Relaxed structures: P63/mmc Hf(0001) on P-4m2 HgCdTe2(001) [zincblende (100)]

15 cells of Hf(0001) on 6 of HgCdTe2(001), with [11-20] along [010]; the film is strained by +0.3% and −3.5% in the plane and +0.5% along its normal. The learned potential PET-MAD placed the film on the substrate, for up to three pairs of terminations. DFT then relaxed up to 6 Å on each side of the interface, with the rest of the substrate held and the rest of the film rigid, and the same atoms of each slab alone.

The strained slab of P63/mmc Hf(0001) alone (Hf75), relaxed in r2SCAN+rVV10:
75
Lattice="0 9.2178 0 -13.8267 -4.6089 0 0 0 23.04" pbc="T T F"
Hf -12.435 -3.075 6.549
Hf -12.435 -0.003 6.55
Hf -1.373 -0.003 6.55
Hf -9.67 1.534 6.549
Hf -4.138 1.533 6.55
Hf -9.669 4.606 6.55
Hf -4.138 4.606 6.55
Hf -6.904 6.143 6.55
Hf -1.374 6.142 6.55
Hf -9.668 -1.539 6.551
Hf -6.903 -0.003 6.55
Hf -12.433 3.07 6.551
Hf -6.905 3.07 6.55
Hf -1.373 3.07 6.551
Hf -4.139 7.679 6.55
Hf -10.638 -3.076 8.931
Hf -13.402 -1.539 8.932
Hf -7.871 -1.539 8.932
Hf -10.637 -0.002 8.932
Hf -5.106 -0.003 8.932
Hf -13.403 1.533 8.931
Hf -7.872 1.533 8.931
Hf -2.341 1.533 8.932
Hf -10.636 3.07 8.932
Hf -5.106 3.07 8.931
Hf -13.402 4.606 8.932
Hf -7.872 4.607 8.932
Hf -2.341 4.606 8.932
Hf -5.107 6.142 8.931
Hf -2.341 7.679 8.932
Hf -12.396 -3.072 11.52
Hf -9.631 -1.536 11.52
Hf -12.396 0 11.52
Hf -6.866 0 11.52
Hf -1.335 0 11.52
Hf -9.631 1.537 11.52
Hf -4.1 1.537 11.52
Hf -12.396 3.073 11.52
Hf -6.866 3.073 11.52
Hf -1.335 3.073 11.52
Hf -9.631 4.609 11.52
Hf -4.1 4.609 11.52
Hf -6.866 6.146 11.52
Hf -1.335 6.146 11.52
Hf -4.1 7.682 11.52
Hf -10.636 -3.078 14.091
Hf -13.401 -1.542 14.091
Hf -7.87 -1.542 14.091
Hf -10.636 -0.006 14.091
Hf -5.105 -0.006 14.091
Hf -13.401 1.53 14.091
Hf -7.87 1.53 14.091
Hf -2.34 1.53 14.091
Hf -10.636 3.067 14.091
Hf -5.105 3.067 14.091
Hf -13.401 4.603 14.091
Hf -7.87 4.603 14.091
Hf -2.34 4.603 14.091
Hf -5.105 6.139 14.091
Hf -2.34 7.676 14.091
Hf -12.433 -3.087 16.529
Hf -9.667 -1.551 16.529
Hf -12.433 -0.014 16.529
Hf -6.902 -0.014 16.529
Hf -1.371 -0.014 16.529
Hf -9.667 1.522 16.529
Hf -4.137 1.522 16.529
Hf -12.433 3.058 16.529
Hf -6.902 3.058 16.529
Hf -1.371 3.058 16.529
Hf -9.667 4.595 16.529
Hf -4.137 4.595 16.529
Hf -6.902 6.131 16.529
Hf -1.371 6.131 16.529
Hf -4.137 7.667 16.529
